Relaxed structures from a DFT study of these cases:
- MoOCl4 adsorbed on a full inhibitor layer of acetylacetone (enol) (bound by Hacac → C5H7O2* + ½ H2; 2.7 per nm²) on bare W(110)
- the reaction [C5H7O2]* + MoOCl4 → Cl* + [C5H7O2]MoOCl3* at a full inhibitor layer of acetylacetone (enol) (bound by Hacac → C5H7O2* + ½ H2; 2.7 per nm²) on bare W(110)
- MoOCl4 adsorbed on a full inhibitor layer of acetylacetone (enol) (bound by Hacac → C5H7O2* + ½ H2; 2.7 per nm²), less one molecule per cell, on bare W(110)
- the reaction MoOCl4 → MoOCl3* + Cl* at a full inhibitor layer of acetylacetone (enol) (bound by Hacac → C5H7O2* + ½ H2; 2.7 per nm²), less one molecule per cell, on bare W(110)

They can include metastable forms and reference structures, such as a clean host or a free molecule. Learned potentials proposed many of the starting structures, and made any amorphous part.

A slab (C20Cl4H28MoO9W84, net moment 1.1 μB), relaxed in r2SCAN+rVV10 with the first 42 atoms held:
146
Lattice="12.9382 0 0 -5.9863 11.47 0 0 0 27.5" pbc="T T F"
W 3.862 0.273 6
W 11.586 0.819 6
W 6.373 1.365 6
W 1.159 1.912 6
W 8.883 2.458 6
W 3.669 3.004 6
W -1.545 3.55 6
W 6.179 4.096 6
W 0.965 4.643 6
W 8.69 5.189 6
W 3.476 5.735 6
W -1.738 6.281 6
W 5.986 6.827 6
W 0.772 7.374 6
W 8.497 7.92 6
W 3.283 8.466 6
W -1.931 9.012 6
W 5.793 9.558 6
W 0.579 10.104 6
W -4.635 10.651 6
W 3.09 11.197 6
W 0 0 8.235
W 7.724 0.546 8.235
W 2.51 1.092 8.235
W 10.235 1.639 8.235
W 5.021 2.185 8.235
W -0.193 2.731 8.235
W 7.531 3.277 8.235
W 2.317 3.823 8.235
W 10.042 4.37 8.235
W 4.828 4.916 8.235
W -0.386 5.462 8.235
W 7.338 6.008 8.235
W 2.124 6.554 8.235
W -3.09 7.101 8.235
W 4.635 7.647 8.235
W -0.579 8.193 8.235
W 7.145 8.739 8.235
W 1.931 9.285 8.235
W -3.283 9.832 8.235
W 4.441 10.378 8.235
W -0.772 10.924 8.235
W 11.596 0.838 10.442
W 0.75 7.364 10.438
W -1.921 8.995 10.445
W 3.105 11.179 10.444
W 3.844 0.284 10.46
W 6.367 1.354 10.501
W 1.161 1.906 10.479
W 8.86 2.475 10.459
W 3.652 2.998 10.481
W -1.54 3.552 10.518
W 6.155 4.077 10.463
W 0.944 4.632 10.473
W 8.672 5.193 10.467
W 3.472 5.711 10.502
W -1.762 6.258 10.525
W 5.977 6.849 10.468
W 8.495 7.914 10.479
W 3.271 8.449 10.454
W 5.789 9.564 10.457
W 0.596 10.114 10.479
W -4.634 10.628 10.472
W 4.422 10.278 12.539
W 10.193 1.593 12.607
W 7.514 3.203 12.625
W 7.331 5.931 12.578
W 2.093 6.567 12.607
W -0.54 8.222 12.564
W -3.242 9.774 12.61
W 7.857 0.502 12.672
W 2.506 0.993 12.671
W -0.138 2.744 12.702
W 2.289 3.741 12.728
W 4.909 4.976 12.69
W -3.066 7.138 12.696
W 4.683 7.645 12.67
W 1.898 9.269 12.679
W -0.795 10.909 12.665
W 6.962 11.417 12.706
W 4.989 2.139 12.769
W 10.022 4.301 12.822
W -0.384 5.407 12.754
W 7.129 8.737 12.799
O 12.085 1.365 14.111
O 4.124 3.745 14.126
O 7.63 1.913 14.259
O 4.514 6.401 14.332
O 1.491 10.703 14.299
O -3.383 11.045 14.319
O -0.412 3.994 14.377
Cl 8.759 5.796 14.527
C 5.533 0.725 14.649
C 10.76 1.441 14.64
C 2.342 5.329 14.573
C 3.135 6.572 14.611
Cl -1.214 7.123 14.576
C 6.279 2 14.65
C 10.328 2.834 14.655
C 7.248 10.237 14.665
C 0.117 10.816 14.667
C -4.694 11.297 14.702
C -1.77 4.039 14.793
C 2.86 3.959 14.79
C 7.482 8.776 14.955
H 1.416 5.417 15.138
H 9.406 2.935 15.222
H 6.354 10.57 15.18
H 4.645 0.756 15.278
H 4.461 10.928 15.443
H 1.314 1.83 15.489
O -4.175 8.528 15.539
H 5.416 8.533 15.515
H 6.452 3.912 15.637
H 3.223 8.508 15.569
C 10.376 0.508 15.744
C 1.209 0.806 15.837
C 2.897 7.486 15.783
H 0.168 9.001 15.795
C 6.2 2.874 15.873
H 6.4 7.133 15.89
C 6.399 8.222 15.869
C -0.219 10.014 15.884
H 9.326 0.687 15.979
H 1.833 7.518 16.017
H -1.299 9.953 16.016
C 2.841 3.488 16.208
C -1.827 4.577 16.208
H 3.187 2.462 16.311
H 5.218 2.856 16.329
H 0.266 0.721 16.371
H -1.247 5.484 16.35
H 2.012 0.57 16.543
H 6.924 2.502 16.607
H 1.826 3.55 16.604
H 10.095 4.761 16.552
H 10.97 0.661 16.653
H 3.436 7.123 16.667
H 3.478 4.14 16.817
H 0.218 10.475 16.778
H -1.394 3.805 16.857
H 6.455 8.622 16.905
Mo -4.247 8.221 17.422
Cl -2.027 7.968 17.901
Cl 8.006 6.116 18.103
O -4.717 9.575 18.296

A slab (C15Cl4H21MoO7W84), relaxed in r2SCAN+rVV10 with the first 42 atoms held:
132
Lattice="12.9382 0 0 -5.9863 11.47 0 0 0 25" pbc="T T F"
W 3.862 0.273 6
W 11.586 0.819 6
W 6.373 1.365 6
W 1.159 1.912 6
W 8.883 2.458 6
W 3.669 3.004 6
W -1.545 3.55 6
W 6.179 4.096 6
W 0.965 4.643 6
W 8.69 5.189 6
W 3.476 5.735 6
W -1.738 6.281 6
W 5.986 6.827 6
W 0.772 7.374 6
W 8.497 7.92 6
W 3.283 8.466 6
W -1.931 9.012 6
W 5.793 9.558 6
W 0.579 10.104 6
W -4.635 10.651 6
W 3.09 11.197 6
W 0 0 8.235
W 7.724 0.546 8.235
W 2.51 1.092 8.235
W 10.235 1.639 8.235
W 5.021 2.185 8.235
W -0.193 2.731 8.235
W 7.531 3.277 8.235
W 2.317 3.823 8.235
W 10.042 4.37 8.235
W 4.828 4.916 8.235
W -0.386 5.462 8.235
W 7.338 6.008 8.235
W 2.124 6.554 8.235
W -3.09 7.101 8.235
W 4.635 7.647 8.235
W -0.579 8.193 8.235
W 7.145 8.739 8.235
W 1.931 9.285 8.235
W -3.283 9.832 8.235
W 4.441 10.378 8.235
W -0.772 10.924 8.235
W 8.681 5.203 10.444
W 0.754 7.374 10.434
W -1.932 8.985 10.443
W 3.844 0.282 10.451
W 11.594 0.828 10.451
W 6.383 1.339 10.488
W 1.163 1.914 10.52
W 8.875 2.463 10.455
W 3.681 3.004 10.459
W -1.53 3.534 10.517
W 6.189 4.069 10.46
W 0.962 4.649 10.484
W 3.459 5.711 10.47
W -1.765 6.251 10.478
W 5.978 6.811 10.483
W 8.489 7.917 10.517
W 3.264 8.433 10.464
W 5.777 9.56 10.459
W 0.603 10.107 10.464
W -4.647 10.63 10.516
W 3.1 11.19 10.454
W -0.611 8.148 12.53
W 4.41 10.336 12.537
W 2.562 1.093 12.611
W 7.568 3.288 12.562
W 4.874 4.886 12.633
W -0.365 5.48 12.643
W -0.83 10.851 12.618
W 7.822 0.557 12.719
W 10.182 1.608 12.67
W -0.133 2.777 12.736
W 9.969 4.363 12.699
W 7.3 6.024 12.685
W 2.052 6.582 12.672
W -3.145 7.088 12.698
W 4.552 7.649 12.722
W 7.025 8.711 12.712
W 1.87 9.292 12.657
W -3.182 9.82 12.689
W 5.019 2.094 12.762
W 6.898 11.402 12.822
W 2.394 3.796 12.909
O 11.979 1.486 14.144
O 7.125 1.943 14.136
O -0.764 4.17 14.213
O 1.32 10.665 14.234
O -3.517 11.214 14.23
O -3.535 8.524 14.279
C 5.271 0.498 14.653
C 10.681 1.587 14.741
C -2.103 4.234 14.724
C 8.044 8.567 14.706
C 7.418 9.915 14.724
C -0.044 10.671 14.658
C -4.856 11.233 14.694
C 5.819 1.863 14.773
C 10.162 2.94 14.759
O 2.569 3.967 14.759
Cl 6.113 5.264 14.805
Mo 3.577 5.681 14.783
Cl 1.359 6.616 15.08
H 4.322 0.422 15.177
Cl 4.423 8.036 15.164
H 9.202 2.979 15.27
H 6.549 9.9 15.377
H -0.033 8.687 15.488
H 4.655 11.059 15.51
H 1.334 1.664 15.687
H -1.891 6.154 15.664
C 10.36 0.601 15.814
H 8.252 6.733 15.784
C -0.352 9.697 15.751
C 1.046 0.634 15.917
C -2.193 5.135 15.92
C 7.864 7.738 15.944
H -1.427 9.68 15.934
H 9.282 0.599 15.98
C 5.79 2.421 16.166
H 6.819 7.667 16.236
H 0.044 0.638 16.339
H 6.407 3.308 16.263
H 9.718 5.159 16.286
H 4.77 2.701 16.439
H 1.733 0.244 16.675
H -1.545 4.77 16.724
H 0.163 9.98 16.678
H 10.855 0.84 16.763
H 8.431 8.2 16.761
H 6.148 1.669 16.88
Cl 3.798 5.422 17.169

A slab (C15Cl4H21MoO7W84), relaxed in r2SCAN+rVV10 with the first 42 atoms held:
132
Lattice="12.9382 0 0 -5.9863 11.47 0 0 0 25" pbc="T T F"
W 3.862 0.273 6
W 11.586 0.819 6
W 6.373 1.365 6
W 1.159 1.912 6
W 8.883 2.458 6
W 3.669 3.004 6
W -1.545 3.55 6
W 6.179 4.096 6
W 0.965 4.643 6
W 8.69 5.189 6
W 3.476 5.735 6
W -1.738 6.281 6
W 5.986 6.827 6
W 0.772 7.374 6
W 8.497 7.92 6
W 3.283 8.466 6
W -1.931 9.012 6
W 5.793 9.558 6
W 0.579 10.104 6
W -4.635 10.651 6
W 3.09 11.197 6
W 0 0 8.235
W 7.724 0.546 8.235
W 2.51 1.092 8.235
W 10.235 1.639 8.235
W 5.021 2.185 8.235
W -0.193 2.731 8.235
W 7.531 3.277 8.235
W 2.317 3.823 8.235
W 10.042 4.37 8.235
W 4.828 4.916 8.235
W -0.386 5.462 8.235
W 7.338 6.008 8.235
W 2.124 6.554 8.235
W -3.09 7.101 8.235
W 4.635 7.647 8.235
W -0.579 8.193 8.235
W 7.145 8.739 8.235
W 1.931 9.285 8.235
W -3.283 9.832 8.235
W 4.441 10.378 8.235
W -0.772 10.924 8.235
W 3.656 2.992 10.444
W 6.194 4.072 10.445
W 8.68 5.207 10.429
W 3.843 0.269 10.464
W 11.587 0.827 10.457
W 6.373 1.34 10.495
W 1.15 1.892 10.511
W 8.871 2.463 10.457
W -1.532 3.539 10.515
W 0.969 4.65 10.491
W 3.47 5.731 10.465
W -1.757 6.259 10.466
W 5.991 6.808 10.482
W 0.768 7.37 10.454
W 8.502 7.916 10.502
W 3.272 8.442 10.475
W -1.921 8.992 10.458
W 5.771 9.564 10.451
W 0.604 10.11 10.477
W -4.64 10.633 10.523
W 3.097 11.199 10.461
W -0.593 8.132 12.541
W 2.558 1.079 12.625
W 7.553 3.312 12.579
W 4.815 4.829 12.579
W -0.375 5.471 12.65
W 7.076 8.766 12.635
W 4.425 10.358 12.563
W 7.817 0.578 12.716
W 10.192 1.613 12.699
W 5 2.115 12.724
W -0.156 2.795 12.727
W 2.347 3.788 12.735
W 9.937 4.394 12.658
W 7.264 6.02 12.697
W 2.059 6.541 12.721
W -3.153 7.102 12.686
W 4.588 7.636 12.748
W 1.873 9.271 12.666
W -3.155 9.804 12.722
W -0.814 10.868 12.665
W 6.892 11.417 12.834
O 5.612 6.11 14.034
O 11.967 1.546 14.17
O 7.197 1.978 14.157
O 1.19 10.693 14.165
O -0.68 4.216 14.264
O -3.56 8.482 14.31
O -3.526 11.21 14.251
C 5.874 1.967 14.73
C 10.166 3.073 14.683
C -2.043 4.341 14.673
Mo 3.731 5.643 14.689
C 8.001 8.535 14.658
Cl 4.028 9.158 14.706
C 7.404 9.876 14.704
C -0.124 10.77 14.719
C -4.879 11.204 14.702
C 5.289 0.629 14.764
C 10.672 1.704 14.772
H 9.211 3.142 15.2
Cl 2.346 3.717 15.217
Cl 1.606 6.784 15.164
H 4.335 0.615 15.286
H 6.503 9.865 15.313
H -0.162 8.752 15.434
H 7.939 6.561 15.513
H -1.797 6.253 15.621
H 6.165 3.836 15.732
H 1.209 1.574 15.825
C 7.655 7.586 15.768
C -0.418 9.758 15.776
C -2.168 5.253 15.859
H 4.772 11.341 15.871
C 0.996 0.518 15.98
C 10.402 0.892 15.992
C 5.814 2.826 15.953
H 6.586 7.585 15.979
H -1.484 9.775 16.009
H 9.323 0.848 16.156
H 9.727 5.334 16.164
H 4.79 2.901 16.318
H 0.002 0.428 16.41
H 1.716 0.119 16.704
H -1.586 4.859 16.701
H 8.197 7.873 16.678
H 0.153 9.961 16.69
H 6.434 2.404 16.755
H 10.868 1.336 16.879
Cl 4.461 6.049 16.916

A slab (C15Cl4H21MoO7W84, net moment 0.9 μB), relaxed in r2SCAN+rVV10 with the first 42 atoms held:
132
Lattice="12.9382 0 0 -5.9863 11.47 0 0 0 25" pbc="T T F"
W 3.862 0.273 6
W 11.586 0.819 6
W 6.373 1.365 6
W 1.159 1.912 6
W 8.883 2.458 6
W 3.669 3.004 6
W -1.545 3.55 6
W 6.179 4.096 6
W 0.965 4.643 6
W 8.69 5.189 6
W 3.476 5.735 6
W -1.738 6.281 6
W 5.986 6.827 6
W 0.772 7.374 6
W 8.497 7.92 6
W 3.283 8.466 6
W -1.931 9.012 6
W 5.793 9.558 6
W 0.579 10.104 6
W -4.635 10.651 6
W 3.09 11.197 6
W 0 0 8.235
W 7.724 0.546 8.235
W 2.51 1.092 8.235
W 10.235 1.639 8.235
W 5.021 2.185 8.235
W -0.193 2.731 8.235
W 7.531 3.277 8.235
W 2.317 3.823 8.235
W 10.042 4.37 8.235
W 4.828 4.916 8.235
W -0.386 5.462 8.235
W 7.338 6.008 8.235
W 2.124 6.554 8.235
W -3.09 7.101 8.235
W 4.635 7.647 8.235
W -0.579 8.193 8.235
W 7.145 8.739 8.235
W 1.931 9.285 8.235
W -3.283 9.832 8.235
W 4.441 10.378 8.235
W -0.772 10.924 8.235
W 8.681 5.203 10.445
W 0.757 7.373 10.436
W -1.931 8.984 10.443
W 3.845 0.282 10.451
W 11.594 0.829 10.451
W 6.383 1.34 10.49
W 1.164 1.916 10.521
W 8.874 2.464 10.455
W 3.682 3.003 10.456
W -1.531 3.532 10.517
W 6.186 4.072 10.465
W 0.961 4.647 10.483
W 3.458 5.708 10.474
W -1.764 6.249 10.477
W 5.979 6.812 10.482
W 8.489 7.917 10.516
W 3.265 8.432 10.461
W 5.776 9.56 10.458
W 0.603 10.106 10.463
W -4.646 10.629 10.516
W 3.099 11.19 10.454
W -0.611 8.147 12.528
W 4.409 10.335 12.536
W 2.561 1.09 12.608
W 7.565 3.292 12.561
W 4.867 4.893 12.642
W -0.362 5.479 12.638
W -0.83 10.849 12.62
W 7.817 0.56 12.718
W 10.177 1.605 12.672
W -0.138 2.773 12.735
W 9.971 4.361 12.701
W 7.301 6.027 12.687
W 2.05 6.578 12.671
W -3.142 7.086 12.697
W 4.555 7.651 12.72
W 7.025 8.711 12.709
W 1.872 9.291 12.658
W -3.181 9.817 12.688
W 5.014 2.099 12.761
W 6.897 11.401 12.822
W 2.395 3.79 12.944
O 11.979 1.483 14.146
O 7.113 1.944 14.133
O -0.774 4.169 14.203
O 1.303 10.666 14.226
O -3.52 11.21 14.229
O -3.536 8.521 14.276
C 5.259 0.502 14.653
C 10.681 1.583 14.743
C -2.111 4.23 14.725
C 8.044 8.561 14.703
C 7.415 9.909 14.719
C -0.058 10.674 14.662
C -4.857 11.227 14.694
C 5.808 1.865 14.773
C 10.159 2.934 14.762
O 2.538 3.947 14.769
Cl 6.139 5.253 14.806
Mo 3.582 5.705 14.818
Cl 1.368 6.627 15.077
H 4.31 0.427 15.177
Cl 4.44 8.041 15.167
H 9.2 2.971 15.275
H 6.546 9.894 15.372
H -0.032 8.695 15.499
H 4.656 11.053 15.506
H 1.337 1.654 15.692
H -1.889 6.148 15.665
C 10.361 0.594 15.813
H 8.262 6.733 15.793
C -0.36 9.702 15.758
C 1.045 0.625 15.919
C -2.192 5.13 15.922
C 7.87 7.738 15.947
H -1.436 9.677 15.937
H 9.282 0.591 15.98
C 5.781 2.419 16.168
H 6.826 7.664 16.243
H 0.043 0.631 16.34
H 6.393 3.309 16.268
H 9.721 5.156 16.294
H 4.76 2.693 16.444
H 1.73 0.231 16.679
H -1.541 4.762 16.723
H 0.149 9.993 16.685
H 10.855 0.831 16.762
H 8.437 8.208 16.759
H 6.144 1.666 16.877
Cl 3.799 5.416 17.192

A slab (C15Cl4H21MoO7W84, net moment 0.9 μB), relaxed in r2SCAN+rVV10 with the first 42 atoms held:
132
Lattice="12.9382 0 0 -5.9863 11.47 0 0 0 25" pbc="T T F"
W 3.862 0.273 6
W 11.586 0.819 6
W 6.373 1.365 6
W 1.159 1.912 6
W 8.883 2.458 6
W 3.669 3.004 6
W -1.545 3.55 6
W 6.179 4.096 6
W 0.965 4.643 6
W 8.69 5.189 6
W 3.476 5.735 6
W -1.738 6.281 6
W 5.986 6.827 6
W 0.772 7.374 6
W 8.497 7.92 6
W 3.283 8.466 6
W -1.931 9.012 6
W 5.793 9.558 6
W 0.579 10.104 6
W -4.635 10.651 6
W 3.09 11.197 6
W 0 0 8.235
W 7.724 0.546 8.235
W 2.51 1.092 8.235
W 10.235 1.639 8.235
W 5.021 2.185 8.235
W -0.193 2.731 8.235
W 7.531 3.277 8.235
W 2.317 3.823 8.235
W 10.042 4.37 8.235
W 4.828 4.916 8.235
W -0.386 5.462 8.235
W 7.338 6.008 8.235
W 2.124 6.554 8.235
W -3.09 7.101 8.235
W 4.635 7.647 8.235
W -0.579 8.193 8.235
W 7.145 8.739 8.235
W 1.931 9.285 8.235
W -3.283 9.832 8.235
W 4.441 10.378 8.235
W -0.772 10.924 8.235
W 3.654 2.992 10.444
W 6.192 4.074 10.446
W 8.68 5.208 10.429
W 3.844 0.27 10.464
W 11.586 0.826 10.458
W 6.374 1.34 10.492
W 1.149 1.893 10.512
W 8.871 2.464 10.457
W -1.532 3.539 10.516
W 0.968 4.649 10.49
W 3.473 5.73 10.47
W -1.757 6.258 10.466
W 5.993 6.809 10.481
W 0.769 7.369 10.453
W 8.503 7.916 10.502
W 3.273 8.441 10.475
W -1.921 8.992 10.457
W 5.771 9.563 10.451
W 0.604 10.11 10.476
W -4.64 10.634 10.523
W 3.098 11.198 10.462
W -0.595 8.134 12.541
W 2.558 1.079 12.622
W 7.554 3.313 12.579
W 4.824 4.824 12.579
W -0.377 5.47 12.649
W 7.079 8.768 12.634
W 4.424 10.35 12.569
W 7.818 0.575 12.715
W 10.192 1.612 12.7
W 5.001 2.123 12.718
W -0.156 2.795 12.728
W 2.353 3.799 12.733
W 9.933 4.394 12.661
W 7.262 6.021 12.7
W 2.048 6.543 12.721
W -3.151 7.103 12.686
W 4.591 7.635 12.737
W 1.869 9.272 12.666
W -3.156 9.807 12.723
W -0.815 10.868 12.665
W 6.891 11.418 12.835
O 5.612 6.102 14.033
O 11.968 1.546 14.17
O 7.197 1.979 14.154
O 1.192 10.695 14.168
O -0.685 4.218 14.264
O -3.56 8.483 14.31
O -3.529 11.212 14.251
C 5.874 1.974 14.727
C 10.165 3.069 14.686
C -2.048 4.339 14.674
Mo 3.715 5.675 14.731
C 8.001 8.535 14.659
Cl 4.034 9.144 14.713
C 7.404 9.876 14.707
C -0.125 10.776 14.719
C -4.881 11.204 14.703
C 5.288 0.635 14.762
C 10.673 1.702 14.773
H 9.21 3.135 15.204
Cl 2.381 3.707 15.216
Cl 1.589 6.787 15.168
H 4.334 0.621 15.284
H 6.503 9.865 15.315
H -0.164 8.76 15.44
H 7.939 6.56 15.511
H -1.805 6.251 15.622
H 6.173 3.841 15.733
H 1.201 1.578 15.821
C 7.657 7.585 15.769
C -0.421 9.767 15.78
C -2.172 5.25 15.862
H 4.772 11.335 15.864
C 0.994 0.521 15.98
C 10.403 0.885 15.99
C 5.824 2.829 15.954
H 6.588 7.586 15.982
H -1.487 9.785 16.009
H 9.325 0.842 16.154
H 9.723 5.328 16.169
H 4.804 2.902 16.329
H 0.001 0.428 16.413
H 1.718 0.128 16.703
H 6.453 2.405 16.747
H -1.587 4.858 16.702
H 8.201 7.87 16.678
H 0.147 9.973 16.694
H 10.87 1.325 16.878
Cl 4.464 6.089 16.946

A slab (C15Cl4H21MoO7W84), relaxed in r2SCAN+rVV10 with the first 42 atoms held:
132
Lattice="12.9382 0 0 -5.9863 11.47 0 0 0 25" pbc="T T F"
W 3.862 0.273 6
W 11.586 0.819 6
W 6.373 1.365 6
W 1.159 1.912 6
W 8.883 2.458 6
W 3.669 3.004 6
W -1.545 3.55 6
W 6.179 4.096 6
W 0.965 4.643 6
W 8.69 5.189 6
W 3.476 5.735 6
W -1.738 6.281 6
W 5.986 6.827 6
W 0.772 7.374 6
W 8.497 7.92 6
W 3.283 8.466 6
W -1.931 9.012 6
W 5.793 9.558 6
W 0.579 10.104 6
W -4.635 10.651 6
W 3.09 11.197 6
W 0 0 8.235
W 7.724 0.546 8.235
W 2.51 1.092 8.235
W 10.235 1.639 8.235
W 5.021 2.185 8.235
W -0.193 2.731 8.235
W 7.531 3.277 8.235
W 2.317 3.823 8.235
W 10.042 4.37 8.235
W 4.828 4.916 8.235
W -0.386 5.462 8.235
W 7.338 6.008 8.235
W 2.124 6.554 8.235
W -3.09 7.101 8.235
W 4.635 7.647 8.235
W -0.579 8.193 8.235
W 7.145 8.739 8.235
W 1.931 9.285 8.235
W -3.283 9.832 8.235
W 4.441 10.378 8.235
W -0.772 10.924 8.235
W 0.752 7.384 10.446
W 3.835 0.293 10.462
W 11.591 0.828 10.451
W 6.376 1.376 10.522
W 1.134 1.89 10.458
W 8.856 2.463 10.461
W 3.643 2.986 10.466
W -1.549 3.539 10.507
W 6.164 4.078 10.515
W 0.946 4.628 10.462
W 8.664 5.183 10.461
W 3.512 5.727 10.454
W -1.75 6.262 10.466
W 5.997 6.841 10.457
W 8.505 7.923 10.497
W 3.283 8.449 10.478
W -1.915 8.986 10.45
W 5.776 9.555 10.475
W 0.588 10.128 10.458
W -4.637 10.628 10.506
W 3.093 11.188 10.468
W 10.201 1.594 12.647
W 2.316 3.713 12.606
W 10.032 4.377 12.646
W 4.838 4.955 12.573
W 7.353 6.013 12.618
W 2.095 6.478 12.599
W -0.559 8.114 12.599
W 4.426 10.368 12.58
W -0.785 10.884 12.592
W 7.819 0.582 12.725
W 2.488 1.013 12.656
W -0.107 2.761 12.709
W -0.356 5.449 12.692
W -3.093 7.082 12.679
W 7.101 8.712 12.732
W 1.849 9.27 12.715
W -3.125 9.787 12.669
W 6.925 11.407 12.744
W 5.007 2.12 12.844
W 7.525 3.261 12.779
W 4.676 7.617 12.789
O 3.584 9.121 13.94
O 12.062 1.479 14.148
O -0.515 4.152 14.309
O -3.534 8.522 14.266
O 1.455 10.705 14.294
O -3.314 11.194 14.294
O 7.528 1.851 14.382
Cl 3.824 3.757 14.537
C 5.44 0.567 14.607
C 7.485 10.047 14.623
C 0.075 10.7 14.612
C -4.667 11.311 14.637
C 10.764 1.639 14.714
C 10.298 3.019 14.693
C -1.888 4.274 14.669
Mo 2.411 7.53 14.692
C 8.055 8.653 14.716
C 6.161 1.854 14.768
Cl 7.351 4.876 14.772
H 4.518 0.547 15.181
H 9.356 3.106 15.225
Cl 4.685 6.989 15.296
H 6.629 10.104 15.293
H -1.655 6.194 15.603
H -0.011 8.765 15.566
H 4.684 11.157 15.594
H 1.528 1.734 15.655
C 10.419 0.721 15.842
C -2.06 5.206 15.836
C -0.302 9.801 15.753
C 1.195 0.714 15.861
H -1.382 9.823 15.901
H 9.342 0.76 16.009
H 8.2 6.941 15.994
C 7.883 7.981 16.044
H 9.822 5.304 16.082
H 0.175 0.757 16.23
C 5.992 2.401 16.17
H 6.14 3.472 16.255
Cl 1.289 6.439 16.383
H 6.847 8.013 16.374
H 1.832 0.29 16.645
H 5.001 2.164 16.555
H -1.524 4.818 16.71
H 0.194 10.128 16.675
H 10.927 1.004 16.772
H 6.729 1.898 16.806
H -4.432 8.495 16.784
